Relaxed structures from a DFT study of an adatom of Cr on free-standing monolayer 2H-WS2

They can include metastable forms and reference structures, such as a clean host or a free molecule. Learned potentials proposed many of the starting structures, and made any amorphous part.

A slab (CrS72W36, net moment 6 μB), relaxed in HSE06:
109
Lattice="18.9535 0 0 -9.4768 16.4142 0 0 0 19" pbc="T T F"
S 3.158 1.826 6.942
S 6.319 1.823 6.939
S 9.478 1.823 6.94
S 12.639 1.827 6.945
S 1.581 4.557 6.944
S 4.739 4.56 6.94
S 7.898 4.559 6.939
S 11.056 4.559 6.942
S 14.214 4.557 6.946
S -3.159 7.291 6.946
S -0.001 7.291 6.945
S 3.159 7.295 6.94
S 6.318 7.295 6.939
S 9.477 7.295 6.939
S 12.636 7.295 6.941
S -4.738 10.03 6.942
S -1.579 10.029 6.942
S 1.58 10.031 6.942
S 4.738 10.031 6.94
S 7.897 10.03 6.94
S 11.056 10.03 6.94
S -6.321 12.768 6.944
S -3.159 12.767 6.942
S 0.002 12.767 6.942
S 3.163 12.769 6.944
S 6.322 12.766 6.943
S 9.474 12.765 6.943
S -4.742 15.504 6.944
S -1.579 15.502 6.941
S 1.584 15.504 6.945
S -0.006 1.82 6.952
S 15.801 1.821 6.954
S -1.58 4.554 6.953
S -7.902 15.504 6.95
S 4.745 15.505 6.951
S 7.898 15.509 6.952
W -0.002 0.001 8.517
W 3.158 0.004 8.504
W 6.318 0 8.499
W 9.477 0 8.5
W 12.638 0.004 8.506
W 15.799 0.001 8.518
W -1.578 2.733 8.518
W 1.582 2.736 8.499
W 4.742 2.737 8.498
W 7.898 2.736 8.498
W 11.054 2.736 8.501
W 14.215 2.737 8.501
W 0.003 5.468 8.506
W 3.162 5.473 8.499
W 6.319 5.472 8.497
W 9.476 5.472 8.498
W 12.633 5.473 8.501
W 15.791 5.468 8.507
W -4.739 8.207 8.501
W -1.58 8.206 8.502
W 1.58 8.207 8.5
W 4.739 8.207 8.498
W 7.897 8.205 8.498
W 11.056 8.206 8.499
W -6.318 10.942 8.499
W -3.159 10.943 8.5
W 0 10.943 8.5
W 3.159 10.943 8.5
W 6.318 10.939 8.499
W 9.477 10.939 8.499
W -4.739 13.679 8.501
W -1.579 13.679 8.499
W 1.581 13.679 8.501
W 4.743 13.677 8.505
W 7.899 13.677 8.498
W 11.053 13.676 8.504
S -0.005 1.819 10.088
S 3.164 1.828 10.061
S 6.32 1.824 10.057
S 9.475 1.824 10.058
S 12.631 1.828 10.063
S 15.803 1.82 10.089
S -1.579 4.567 10.071
S 1.587 4.561 10.062
S 4.742 4.561 10.056
S 7.897 4.56 10.056
S 11.053 4.561 10.057
S 14.208 4.562 10.064
S -3.16 7.296 10.06
S 0.001 7.296 10.06
S 3.16 7.296 10.058
S 6.319 7.294 10.056
S 9.476 7.294 10.057
S 12.634 7.297 10.059
S -4.739 10.031 10.058
S -1.579 10.032 10.059
S 1.58 10.031 10.058
S 4.738 10.029 10.058
S 7.897 10.027 10.056
S 11.056 10.029 10.058
S -6.318 12.765 10.059
S -3.158 12.767 10.058
S 0 12.767 10.058
S 3.16 12.765 10.059
S 6.321 12.759 10.062
S 9.476 12.759 10.061
S -7.89 15.498 10.068
S -4.737 15.503 10.058
S -1.579 15.502 10.057
S 1.579 15.503 10.059
S 4.733 15.498 10.069
S 7.899 15.509 10.087
Cr 17.377 0.909 12.061

A slab (CrS72W36, charge +2, net moment 4 μB), relaxed in HSE06:
109
Lattice="18.9535 0 0 -9.4768 16.4142 0 0 0 19" pbc="T T F"
S -0.002 1.823 7.14
S 3.165 1.825 7.111
S 6.317 1.823 7.1
S 9.477 1.826 7.093
S 12.64 1.825 7.1
S 15.793 1.824 7.115
S -1.578 4.552 7.114
S 1.579 4.551 7.112
S 4.739 4.56 7.101
S 7.901 4.56 7.092
S 11.056 4.558 7.093
S 14.214 4.56 7.102
S -3.162 7.291 7.098
S -0.002 7.292 7.101
S 3.162 7.293 7.096
S 6.318 7.293 7.094
S 9.476 7.297 7.094
S 12.637 7.296 7.095
S -4.743 10.033 7.098
S -1.579 10.03 7.095
S 1.579 10.028 7.094
S 4.739 10.033 7.095
S 7.901 10.031 7.101
S 11.053 10.029 7.102
S -6.322 12.768 7.113
S -3.165 12.767 7.099
S -0.002 12.769 7.093
S 3.165 12.769 7.097
S 6.322 12.765 7.109
S 9.476 12.765 7.117
S -7.901 15.498 7.139
S -4.744 15.507 7.11
S -1.578 15.503 7.095
S 1.581 15.501 7.094
S 4.743 15.508 7.109
S 7.904 15.503 7.136
W 0.003 0.004 8.688
W 3.168 0.012 8.68
W 6.325 -0.001 8.66
W 9.479 0.003 8.653
W 12.629 0.001 8.66
W 15.786 0.007 8.68
W 1.602 2.735 8.682
W 4.746 2.741 8.666
W 7.899 2.737 8.654
W 11.057 2.735 8.654
W 14.211 2.742 8.668
W 17.355 2.737 8.686
W -3.16 5.472 8.664
W 0.001 5.476 8.669
W 3.16 5.473 8.662
W 6.324 5.47 8.655
W 9.478 5.474 8.653
W 12.63 5.472 8.656
W -4.739 8.21 8.656
W -1.584 8.206 8.657
W 1.583 8.204 8.656
W 4.74 8.21 8.654
W 7.895 8.203 8.656
W 11.057 8.202 8.657
W -3.159 10.94 8.656
W 0.001 10.946 8.652
W 3.156 10.942 8.654
W 6.318 10.935 8.661
W 9.477 10.937 8.669
W 12.634 10.937 8.664
W -4.736 13.679 8.667
W -1.582 13.678 8.654
W 1.581 13.677 8.653
W 4.738 13.68 8.664
W 7.896 13.662 8.682
W 11.053 13.66 8.686
S 3.183 1.833 10.239
S 6.33 1.824 10.219
S 9.477 1.825 10.213
S 12.627 1.825 10.22
S 15.773 1.83 10.239
S 0.002 1.866 10.249
S -1.585 4.577 10.23
S 1.588 4.573 10.228
S 4.747 4.569 10.22
S 7.903 4.56 10.214
S 11.052 4.558 10.215
S 14.205 4.569 10.222
S -3.163 7.299 10.219
S -0.001 7.305 10.219
S 3.164 7.301 10.216
S 6.317 7.293 10.214
S 9.475 7.293 10.215
S 12.637 7.295 10.216
S -4.736 10.028 10.219
S -1.576 10.032 10.213
S 1.577 10.03 10.213
S 4.733 10.028 10.216
S 7.895 10.019 10.222
S 11.057 10.017 10.223
S 6.304 12.749 10.228
S 9.473 12.745 10.241
S -6.303 12.75 10.23
S -3.153 12.762 10.219
S -0.001 12.768 10.213
S 3.155 12.764 10.216
S -7.861 15.479 10.249
S -4.72 15.503 10.227
S -1.57 15.502 10.215
S 1.574 15.499 10.215
S 4.72 15.501 10.226
S 7.867 15.483 10.245
Cr 0.039 0.029 11.908

A slab (CrS72W36, charge -1, net moment 5 μB), relaxed in r2SCAN+rVV10:
109
Lattice="19.0199 0 0 -9.5099 16.4717 0 0 0 19" pbc="T T F"
S 0 1.817 7.14
S 3.168 1.828 7.117
S 6.339 1.83 7.106
S 9.51 1.829 7.102
S 12.682 1.829 7.107
S 15.852 1.828 7.117
S -1.586 4.566 7.114
S 1.587 4.567 7.114
S 4.755 4.573 7.106
S 7.925 4.573 7.102
S 11.096 4.574 7.102
S 14.264 4.573 7.107
S -3.169 7.318 7.104
S 0 7.315 7.105
S 3.17 7.317 7.104
S 6.341 7.319 7.102
S 9.51 7.32 7.102
S 12.68 7.319 7.102
S -4.757 10.066 7.104
S -1.586 10.064 7.102
S 1.587 10.064 7.102
S 4.756 10.066 7.104
S 7.927 10.064 7.106
S 11.094 10.065 7.106
S -6.347 12.813 7.115
S -3.174 12.813 7.106
S 0 12.811 7.102
S 3.174 12.812 7.106
S 6.348 12.813 7.114
S 9.51 12.812 7.116
S -7.935 15.562 7.14
S -4.762 15.561 7.114
S -1.587 15.555 7.104
S 1.587 15.556 7.104
S 4.761 15.56 7.115
S 7.936 15.561 7.14
W 0 -0.001 8.711
W 3.174 0.006 8.683
W 6.343 0.001 8.668
W 9.51 0 8.663
W 12.677 0.001 8.668
W 15.846 0.006 8.683
W 1.593 2.744 8.683
W 4.758 2.746 8.67
W 7.927 2.745 8.663
W 11.093 2.745 8.663
W 14.262 2.746 8.67
W 17.426 2.744 8.683
W 0 5.489 8.672
W 3.173 5.491 8.668
W 6.342 5.491 8.663
W 9.51 5.489 8.662
W 12.678 5.491 8.663
W 15.847 5.491 8.668
W -1.584 8.234 8.663
W 1.585 8.234 8.663
W 4.756 8.234 8.663
W 7.925 8.232 8.663
W 11.096 8.232 8.663
W 14.264 8.234 8.663
W -3.17 10.981 8.663
W 0 10.98 8.662
W 3.17 10.98 8.663
W 6.34 10.976 8.667
W 9.51 10.976 8.67
W 12.68 10.977 8.668
W -4.755 13.726 8.672
W -1.585 13.725 8.663
W 1.586 13.725 8.663
W 4.756 13.725 8.672
W 7.93 13.717 8.683
W 11.091 13.718 8.683
S 3.182 1.836 10.245
S 6.347 1.832 10.228
S 9.51 1.83 10.224
S 12.674 1.831 10.228
S 15.839 1.836 10.246
S -1.59 4.584 10.234
S 1.591 4.586 10.234
S 4.76 4.579 10.228
S 7.927 4.574 10.223
S 11.094 4.575 10.223
S 14.259 4.579 10.228
S -3.17 7.323 10.224
S 0 7.323 10.225
S 3.171 7.322 10.224
S 6.341 7.319 10.224
S 9.51 7.318 10.223
S 12.679 7.319 10.224
S -4.753 10.063 10.224
S -1.584 10.064 10.222
S 1.585 10.065 10.222
S 4.753 10.063 10.224
S 7.924 10.057 10.227
S 11.096 10.058 10.228
S -6.333 12.8 10.234
S -3.167 12.808 10.226
S 0 12.81 10.222
S 3.167 12.808 10.225
S 6.334 12.8 10.234
S 9.51 12.796 10.245
S -4.743 15.555 10.234
S -1.582 15.554 10.225
S 1.583 15.554 10.225
S 4.743 15.554 10.234
S 0 1.869 10.275
S -7.89 15.536 10.275
S 7.891 15.534 10.275
Cr -9.51 16.47 11.898

A slab (CrS72W36, charge -1, net moment 7 μB), relaxed in r2SCAN+rVV10:
109
Lattice="19.0199 0 0 -9.5099 16.4717 0 0 0 19" pbc="T T F"
S 0.001 1.819 7.137
S 3.168 1.83 7.117
S 6.339 1.831 7.105
S 9.511 1.831 7.101
S 12.681 1.832 7.105
S 15.852 1.829 7.117
S -1.586 4.569 7.113
S 1.586 4.568 7.113
S 4.756 4.575 7.105
S 7.925 4.576 7.101
S 11.096 4.575 7.101
S 14.265 4.575 7.105
S -3.169 7.319 7.103
S 0.001 7.317 7.105
S 3.17 7.319 7.103
S 6.341 7.32 7.101
S 9.511 7.322 7.101
S 12.679 7.321 7.101
S -4.756 10.068 7.103
S -1.586 10.066 7.102
S 1.586 10.065 7.101
S 4.757 10.068 7.103
S 7.926 10.067 7.105
S 11.094 10.066 7.105
S -6.347 12.814 7.113
S -3.173 12.813 7.105
S 0.001 12.813 7.102
S 3.174 12.814 7.105
S 6.347 12.814 7.113
S 9.511 12.814 7.117
S -7.935 15.562 7.137
S -4.76 15.562 7.113
S -1.587 15.558 7.103
S 1.587 15.557 7.103
S 4.761 15.562 7.113
S 7.935 15.563 7.137
W 0 0 8.705
W 3.174 0.005 8.681
W 6.344 0.002 8.667
W 9.51 0.001 8.662
W 12.677 0.002 8.667
W 15.846 0.005 8.682
W 1.592 2.747 8.681
W 4.761 2.748 8.669
W 7.926 2.747 8.662
W 11.094 2.746 8.663
W 14.26 2.749 8.669
W 17.429 2.747 8.681
W -3.173 5.493 8.667
W 0.001 5.489 8.67
W 3.173 5.492 8.667
W 6.342 5.491 8.662
W 9.51 5.491 8.661
W 12.679 5.491 8.663
W -4.755 8.236 8.662
W -1.585 8.236 8.663
W 1.586 8.236 8.662
W 4.755 8.236 8.662
W 7.926 8.235 8.662
W 11.095 8.235 8.662
W -6.34 10.978 8.667
W -3.17 10.981 8.662
W 0 10.981 8.661
W 3.17 10.981 8.662
W 6.341 10.978 8.667
W 9.51 10.975 8.669
W -4.756 13.727 8.67
W -1.584 13.727 8.662
W 1.585 13.727 8.662
W 4.756 13.728 8.67
W 7.928 13.721 8.681
W 11.093 13.72 8.681
S 3.181 1.837 10.243
S 6.347 1.832 10.227
S 9.511 1.832 10.223
S 12.673 1.833 10.227
S 15.839 1.837 10.243
S -1.591 4.587 10.233
S 1.591 4.586 10.233
S 4.761 4.58 10.227
S 7.926 4.577 10.222
S 11.094 4.576 10.222
S 14.26 4.581 10.227
S -3.17 7.324 10.224
S 0.001 7.325 10.224
S 3.171 7.324 10.224
S 6.341 7.32 10.223
S 9.511 7.32 10.222
S 12.679 7.321 10.223
S -4.752 10.065 10.224
S -1.585 10.067 10.222
S 1.585 10.066 10.222
S 4.753 10.064 10.224
S 7.924 10.06 10.227
S 11.096 10.059 10.227
S -6.333 12.802 10.233
S -3.167 12.809 10.224
S 0.001 12.811 10.222
S 3.167 12.81 10.224
S 6.333 12.801 10.233
S 9.511 12.798 10.243
S -4.742 15.556 10.233
S -1.582 15.556 10.224
S 1.582 15.556 10.224
S 4.743 15.556 10.234
S 0.001 1.869 10.273
S -7.891 15.537 10.273
S 7.892 15.538 10.273
Cr 0 0 11.899

A slab (CrS72W36, charge -1, net moment 7 μB), relaxed in r2SCAN+rVV10:
109
Lattice="19.0199 0 0 -9.5099 16.4717 0 0 0 19" pbc="T T F"
S -0.006 1.826 7.044
S 3.17 1.83 7.026
S 6.34 1.829 7.021
S 9.509 1.828 7.022
S 12.68 1.83 7.026
S 15.854 1.827 7.045
S -1.585 4.565 7.038
S 1.585 4.575 7.026
S 4.754 4.574 7.021
S 7.926 4.574 7.019
S 11.095 4.575 7.022
S 14.263 4.574 7.027
S -3.169 7.316 7.029
S -0.002 7.315 7.028
S 3.169 7.321 7.021
S 6.339 7.321 7.019
S 9.51 7.32 7.019
S 12.682 7.32 7.022
S -4.755 10.065 7.025
S -1.585 10.063 7.026
S 1.584 10.066 7.025
S 4.753 10.065 7.022
S 7.925 10.065 7.021
S 11.096 10.066 7.022
S -6.343 12.813 7.028
S -3.171 12.812 7.026
S 0 12.811 7.026
S 3.174 12.813 7.029
S 6.341 12.81 7.026
S 9.508 12.81 7.026
S -7.933 15.561 7.038
S -4.76 15.557 7.028
S -1.585 15.555 7.025
S 1.59 15.558 7.029
S 4.761 15.559 7.039
S 7.925 15.56 7.044
W 0 -0.001 8.608
W 3.169 0.002 8.592
W 6.34 0 8.584
W 9.509 -0.001 8.585
W 12.68 0.004 8.592
W 15.849 -0.001 8.608
W -1.585 2.744 8.608
W 1.592 2.749 8.584
W 4.759 2.745 8.583
W 7.925 2.745 8.581
W 11.091 2.745 8.583
W 14.256 2.749 8.585
W 0.002 5.487 8.592
W 3.173 5.493 8.583
W 6.341 5.49 8.579
W 9.508 5.491 8.58
W 12.677 5.493 8.583
W 15.847 5.488 8.592
W -4.756 8.235 8.585
W -1.585 8.234 8.587
W 1.586 8.235 8.584
W 4.755 8.235 8.581
W 7.925 8.233 8.579
W 11.094 8.235 8.581
W -6.34 10.98 8.584
W -3.17 10.98 8.585
W 0 10.98 8.585
W 3.17 10.98 8.584
W 6.339 10.977 8.583
W 9.511 10.976 8.583
W -4.756 13.726 8.587
W -1.585 13.725 8.585
W 1.585 13.726 8.587
W 4.759 13.724 8.592
W 7.925 13.716 8.584
W 11.092 13.724 8.592
S 3.179 1.834 10.149
S 6.343 1.831 10.144
S 9.507 1.83 10.144
S 1.594 4.58 10.149
S 4.758 4.577 10.141
S 7.925 4.575 10.14
S 11.091 4.578 10.141
S 14.255 4.579 10.15
S -3.172 7.322 10.147
S 0.001 7.321 10.147
S 3.173 7.321 10.143
S 6.341 7.32 10.14
S 9.508 7.319 10.14
S 12.678 7.321 10.144
S -4.756 10.065 10.145
S -1.585 10.065 10.146
S 1.585 10.066 10.144
S 4.754 10.062 10.143
S 7.925 10.06 10.141
S 11.095 10.063 10.143
S -6.339 12.808 10.147
S -3.17 12.811 10.146
S -0.001 12.81 10.146
S 3.17 12.808 10.147
S 6.341 12.801 10.15
S 9.509 12.8 10.149
S -4.754 15.556 10.147
S -1.585 15.556 10.144
S 1.583 15.557 10.147
S 0.006 1.833 10.179
S 12.672 1.835 10.15
S 15.843 1.834 10.178
S -1.585 4.583 10.161
S 7.926 15.547 10.178
S -7.918 15.552 10.161
S 4.746 15.551 10.161
Cr 17.437 0.91 11.981

A slab (CrS72W36, charge -1, net moment 3 μB), relaxed in r2SCAN+rVV10:
109
Lattice="19.0199 0 0 -9.5099 16.4717 0 0 0 19" pbc="T T F"
S 3.175 1.834 7.241
S 6.338 1.833 7.239
S 9.509 1.83 7.228
S 12.679 1.833 7.24
S 15.842 1.833 7.242
S -1.586 4.57 7.248
S 1.583 4.571 7.247
S 4.757 4.573 7.239
S 7.924 4.575 7.232
S 11.093 4.575 7.232
S 14.261 4.573 7.24
S -3.172 7.321 7.233
S -0.001 7.319 7.231
S 3.17 7.321 7.233
S 6.339 7.32 7.228
S 9.509 7.32 7.232
S 12.678 7.32 7.228
S -4.756 10.065 7.232
S -1.587 10.065 7.23
S 1.584 10.065 7.23
S 4.754 10.065 7.233
S 7.927 10.064 7.24
S 11.091 10.064 7.24
S -6.345 12.813 7.248
S -3.173 12.812 7.23
S -0.001 12.811 7.23
S 3.17 12.812 7.231
S 6.342 12.813 7.248
S 9.509 12.803 7.241
S -4.76 15.558 7.248
S -1.585 15.556 7.232
S 1.583 15.556 7.232
S 4.758 15.558 7.248
S -0.001 1.821 7.293
S -7.935 15.561 7.293
S 7.931 15.56 7.294
W 3.192 0.03 8.817
W 6.346 -0.001 8.796
W 9.508 0.005 8.79
W 12.671 -0.001 8.797
W 15.825 0.03 8.818
W 4.753 2.745 8.804
W 7.932 2.744 8.792
W 11.085 2.745 8.793
W 14.265 2.744 8.805
W 1.623 2.751 8.817
W 17.395 2.75 8.818
W -3.175 5.497 8.797
W -0.002 5.502 8.802
W 3.173 5.496 8.797
W 6.342 5.498 8.793
W 9.509 5.49 8.791
W 12.675 5.498 8.793
W -1.581 8.235 8.79
W 1.579 8.235 8.79
W 4.759 8.232 8.791
W 7.919 8.228 8.793
W 11.099 8.228 8.793
W 14.258 8.233 8.79
W -6.337 10.974 8.797
W -3.169 10.985 8.79
W -0.001 10.981 8.788
W 3.166 10.985 8.791
W 6.335 10.974 8.797
W 9.508 10.981 8.805
W -4.745 13.72 8.802
W -1.589 13.722 8.79
W 1.586 13.722 8.79
W 4.743 13.72 8.803
W 7.938 13.688 8.818
W 11.079 13.69 8.817
W -0.002 0 8.858
S -1.585 10.066 10.349
S 1.582 10.067 10.349
S -0.001 12.809 10.348
S 3.192 1.843 10.385
S 6.35 1.833 10.355
S 9.509 1.829 10.355
S 12.667 1.833 10.355
S 15.826 1.843 10.387
S -0.001 1.915 10.399
S -1.594 4.597 10.362
S 1.591 4.597 10.362
S 4.762 4.584 10.356
S 7.926 4.576 10.351
S 11.091 4.576 10.351
S 14.255 4.584 10.356
S -3.173 7.328 10.351
S -0.001 7.33 10.356
S 3.17 7.328 10.351
S 6.338 7.32 10.355
S 9.509 7.318 10.351
S 12.68 7.321 10.355
S -4.75 10.061 10.351
S 4.748 10.06 10.351
S 7.92 10.054 10.356
S 11.097 10.054 10.356
S -6.326 12.794 10.362
S -3.162 12.806 10.356
S 3.16 12.806 10.357
S 6.323 12.793 10.362
S 9.509 12.784 10.386
S -7.854 15.515 10.396
S 7.85 15.513 10.4
S -4.734 15.552 10.361
S -1.579 15.554 10.351
S 1.576 15.553 10.351
S 4.731 15.552 10.362
Cr 19.016 0 11.772

A slab (CrS72W36, charge -2, net moment 6 μB), relaxed in r2SCAN+rVV10:
109
Lattice="19.0199 0 0 -9.5099 16.4717 0 0 0 19" pbc="T T F"
S 3.169 1.83 7.12
S 6.339 1.831 7.11
S 9.511 1.83 7.103
S 12.684 1.832 7.111
S 15.853 1.83 7.12
S -1.584 4.567 7.121
S 1.585 4.567 7.121
S 4.756 4.572 7.11
S 7.925 4.575 7.105
S 11.097 4.575 7.105
S 14.266 4.573 7.111
S -3.169 7.319 7.107
S 0.001 7.316 7.108
S 3.171 7.319 7.107
S 6.341 7.321 7.103
S 9.511 7.321 7.105
S 12.681 7.321 7.103
S -4.755 10.067 7.107
S -1.585 10.065 7.106
S 1.587 10.065 7.106
S 4.758 10.067 7.107
S 7.928 10.067 7.111
S 11.094 10.067 7.111
S -6.346 12.815 7.12
S -3.173 12.814 7.108
S 0.001 12.812 7.105
S 3.176 12.814 7.108
S 6.349 12.815 7.119
S 9.511 12.813 7.12
S -4.762 15.56 7.12
S -1.585 15.557 7.107
S 1.588 15.557 7.108
S 4.764 15.561 7.12
S 0.001 1.818 7.151
S -7.935 15.563 7.151
S 7.938 15.563 7.152
W 0.003 0.002 8.721
W 3.177 0.014 8.687
W 6.344 0.003 8.669
W 9.51 0.005 8.663
W 12.679 0.003 8.669
W 15.844 0.014 8.687
W 1.6 2.743 8.687
W 4.757 2.745 8.673
W 7.931 2.744 8.664
W 11.092 2.744 8.664
W 14.266 2.745 8.673
W 17.422 2.744 8.687
W -3.171 5.494 8.67
W 0.001 5.493 8.674
W 3.174 5.493 8.669
W 6.342 5.496 8.664
W 9.511 5.491 8.662
W 12.679 5.496 8.664
W -1.582 8.234 8.664
W 1.584 8.234 8.664
W 4.76 8.233 8.663
W 7.924 8.231 8.664
W 11.099 8.231 8.664
W 14.263 8.234 8.664
W -6.338 10.979 8.669
W -3.169 10.985 8.664
W 0.002 10.982 8.662
W 3.17 10.985 8.664
W 6.342 10.979 8.669
W 9.51 10.982 8.673
W -4.752 13.724 8.674
W -1.586 13.724 8.664
W 1.589 13.723 8.664
W 4.755 13.725 8.674
W 7.934 13.712 8.687
W 11.089 13.713 8.687
S 3.186 1.839 10.248
S 6.348 1.833 10.226
S 9.511 1.83 10.224
S 12.674 1.833 10.227
S 15.838 1.838 10.25
S -1.589 4.588 10.235
S 1.591 4.587 10.234
S 4.762 4.58 10.226
S 7.927 4.576 10.22
S 11.094 4.576 10.221
S 14.26 4.58 10.227
S -3.17 7.325 10.224
S 0.001 7.325 10.226
S 3.173 7.325 10.223
S 6.341 7.32 10.224
S 9.511 7.319 10.221
S 12.681 7.321 10.224
S -4.751 10.063 10.223
S -1.583 10.067 10.22
S 1.586 10.066 10.22
S 4.754 10.063 10.222
S 7.925 10.058 10.226
S 11.097 10.059 10.226
S -6.33 12.801 10.235
S -3.165 12.809 10.226
S 0.002 12.811 10.221
S 3.168 12.809 10.226
S 6.333 12.8 10.235
S 9.511 12.796 10.249
S -4.741 15.555 10.234
S -1.58 15.556 10.222
S 1.582 15.555 10.222
S 4.743 15.555 10.235
S 0.001 1.876 10.275
S -7.884 15.534 10.275
S 7.888 15.533 10.275
Cr 0 0.001 11.897

A slab (CrS72W36, charge -2, net moment 6 μB), relaxed in r2SCAN+rVV10:
109
Lattice="19.0199 0 0 -9.5099 16.4717 0 0 0 19" pbc="T T F"
S -0.003 1.828 7.032
S 3.17 1.831 7.015
S 6.34 1.829 7.008
S 9.511 1.829 7.008
S 12.681 1.831 7.014
S 15.854 1.828 7.033
S -1.585 4.567 7.024
S 1.586 4.574 7.015
S 4.755 4.575 7.008
S 7.925 4.575 7.005
S 11.096 4.575 7.008
S 14.265 4.574 7.014
S -3.169 7.316 7.014
S 0 7.316 7.015
S 3.169 7.321 7.008
S 6.34 7.321 7.005
S 9.511 7.321 7.005
S 12.682 7.321 7.008
S -4.754 10.066 7.01
S -1.584 10.065 7.011
S 1.585 10.066 7.01
S 4.755 10.066 7.008
S 7.926 10.066 7.008
S 11.096 10.067 7.008
S -6.343 12.814 7.014
S -3.171 12.812 7.011
S 0.002 12.812 7.011
S 3.174 12.814 7.014
S 6.342 12.811 7.014
S 9.509 12.811 7.014
S -7.932 15.56 7.025
S -4.759 15.558 7.015
S -1.585 15.556 7.01
S 1.59 15.558 7.014
S 4.762 15.56 7.024
S 7.926 15.56 7.033
W 0.002 0 8.591
W 3.169 0.002 8.576
W 6.341 0 8.568
W 9.51 0 8.568
W 12.681 0.004 8.576
W 15.848 -0.001 8.591
W -1.584 2.747 8.591
W 1.593 2.75 8.573
W 4.759 2.746 8.568
W 7.925 2.745 8.564
W 11.093 2.746 8.567
W 14.256 2.75 8.572
W 0.002 5.488 8.576
W 3.173 5.493 8.568
W 6.341 5.491 8.563
W 9.509 5.491 8.563
W 12.678 5.493 8.567
W 15.848 5.489 8.576
W -4.754 8.236 8.568
W -1.585 8.235 8.57
W 1.586 8.236 8.568
W 4.756 8.235 8.564
W 7.926 8.234 8.563
W 11.095 8.235 8.564
W -6.339 10.981 8.568
W -3.17 10.981 8.568
W 0.001 10.981 8.568
W 3.17 10.98 8.567
W 6.34 10.978 8.567
W 9.511 10.978 8.568
W -4.755 13.726 8.57
W -1.584 13.726 8.568
W 1.586 13.726 8.57
W 4.76 13.725 8.576
W 7.925 13.716 8.572
W 11.093 13.725 8.576
S 3.18 1.834 10.131
S 6.343 1.831 10.125
S 9.508 1.831 10.124
S 12.671 1.835 10.132
S -1.585 4.584 10.142
S 1.594 4.581 10.131
S 4.759 4.578 10.123
S 7.925 4.576 10.121
S 11.091 4.578 10.123
S 14.257 4.581 10.131
S -3.171 7.323 10.128
S 0.002 7.323 10.128
S 3.173 7.323 10.124
S 6.341 7.32 10.121
S 9.509 7.32 10.121
S 12.678 7.323 10.124
S -4.754 10.066 10.125
S -1.584 10.067 10.126
S 1.585 10.066 10.125
S 4.755 10.063 10.124
S 7.925 10.061 10.123
S 11.096 10.063 10.124
S -6.338 12.809 10.128
S -3.168 12.811 10.126
S 0 12.811 10.126
S 3.17 12.809 10.127
S 6.34 12.801 10.132
S 9.511 12.801 10.132
S -7.917 15.552 10.142
S -4.752 15.557 10.128
S -1.584 15.556 10.125
S 1.583 15.557 10.127
S 4.748 15.552 10.142
S 0.007 1.834 10.158
S 15.844 1.834 10.157
S 7.926 15.549 10.156
Cr 17.434 0.913 11.995

A slab (CrS72W36, charge +1, net moment 5 μB), relaxed in HSE06:
109
Lattice="18.9535 0 0 -9.4768 16.4142 0 0 0 19" pbc="T T F"
S 3.161 1.825 7.128
S 6.317 1.825 7.116
S 9.477 1.825 7.111
S 12.637 1.825 7.116
S 15.793 1.825 7.128
S -1.581 4.556 7.123
S 1.581 4.556 7.123
S 4.739 4.558 7.116
S 7.898 4.559 7.11
S 11.056 4.559 7.11
S 14.214 4.558 7.116
S -3.16 7.294 7.111
S 0 7.291 7.113
S 3.16 7.294 7.111
S 6.319 7.294 7.111
S 9.477 7.295 7.11
S 12.635 7.294 7.111
S -4.74 10.03 7.111
S -1.58 10.03 7.109
S 1.58 10.03 7.109
S 4.74 10.03 7.111
S 7.899 10.031 7.116
S 11.055 10.031 7.116
S -6.322 12.767 7.123
S -3.162 12.768 7.113
S 0 12.767 7.109
S 3.162 12.768 7.113
S 6.322 12.767 7.123
S 9.477 12.765 7.127
S -4.74 15.506 7.123
S -1.58 15.504 7.111
S 1.58 15.504 7.111
S 4.741 15.506 7.123
S 0 1.82 7.152
S -7.901 15.504 7.152
S 7.901 15.504 7.152
W 0 0 8.706
W 3.172 0.008 8.692
W 6.323 0.001 8.675
W 9.477 0.001 8.669
W 12.631 0.001 8.675
W 15.781 0.007 8.692
W 1.593 2.743 8.692
W 4.744 2.739 8.681
W 7.899 2.737 8.671
W 11.054 2.737 8.671
W 14.21 2.739 8.681
W 17.361 2.743 8.692
W -3.162 5.475 8.675
W 0 5.472 8.678
W 3.163 5.475 8.675
W 6.32 5.472 8.671
W 9.477 5.471 8.669
W 12.633 5.472 8.671
W -4.739 8.206 8.669
W -1.58 8.207 8.669
W 1.58 8.207 8.669
W 4.74 8.206 8.669
W 7.898 8.204 8.671
W 11.056 8.204 8.671
W -6.316 10.938 8.675
W -3.159 10.942 8.669
W 0 10.943 8.667
W 3.159 10.942 8.669
W 6.317 10.938 8.675
W 9.477 10.936 8.681
W -4.737 13.678 8.678
W -1.579 13.679 8.669
W 1.579 13.679 8.669
W 4.738 13.678 8.678
W 7.898 13.663 8.692
W 11.056 13.663 8.692
S 3.174 1.832 10.248
S 6.328 1.825 10.234
S 9.477 1.824 10.229
S 12.626 1.825 10.234
S 15.78 1.832 10.248
S -1.587 4.577 10.24
S 1.587 4.577 10.24
S 4.745 4.567 10.234
S 7.9 4.561 10.229
S 11.054 4.561 10.229
S 14.209 4.567 10.234
S -3.16 7.3 10.23
S 0 7.301 10.23
S 3.161 7.3 10.23
S 6.318 7.295 10.229
S 9.477 7.292 10.229
S 12.635 7.295 10.229
S -4.734 10.027 10.23
S -1.578 10.031 10.226
S 1.578 10.031 10.226
S 4.735 10.027 10.23
S 7.894 10.022 10.234
S 11.06 10.022 10.234
S 9.477 12.749 10.248
S -6.306 12.751 10.24
S -3.153 12.763 10.23
S 0 12.765 10.226
S 3.154 12.763 10.23
S 6.307 12.752 10.24
S -4.72 15.5 10.24
S -1.574 15.501 10.23
S 1.574 15.501 10.229
S 4.72 15.5 10.24
S 0 1.869 10.258
S -7.858 15.479 10.258
S 7.858 15.479 10.258
Cr 0 0 11.891
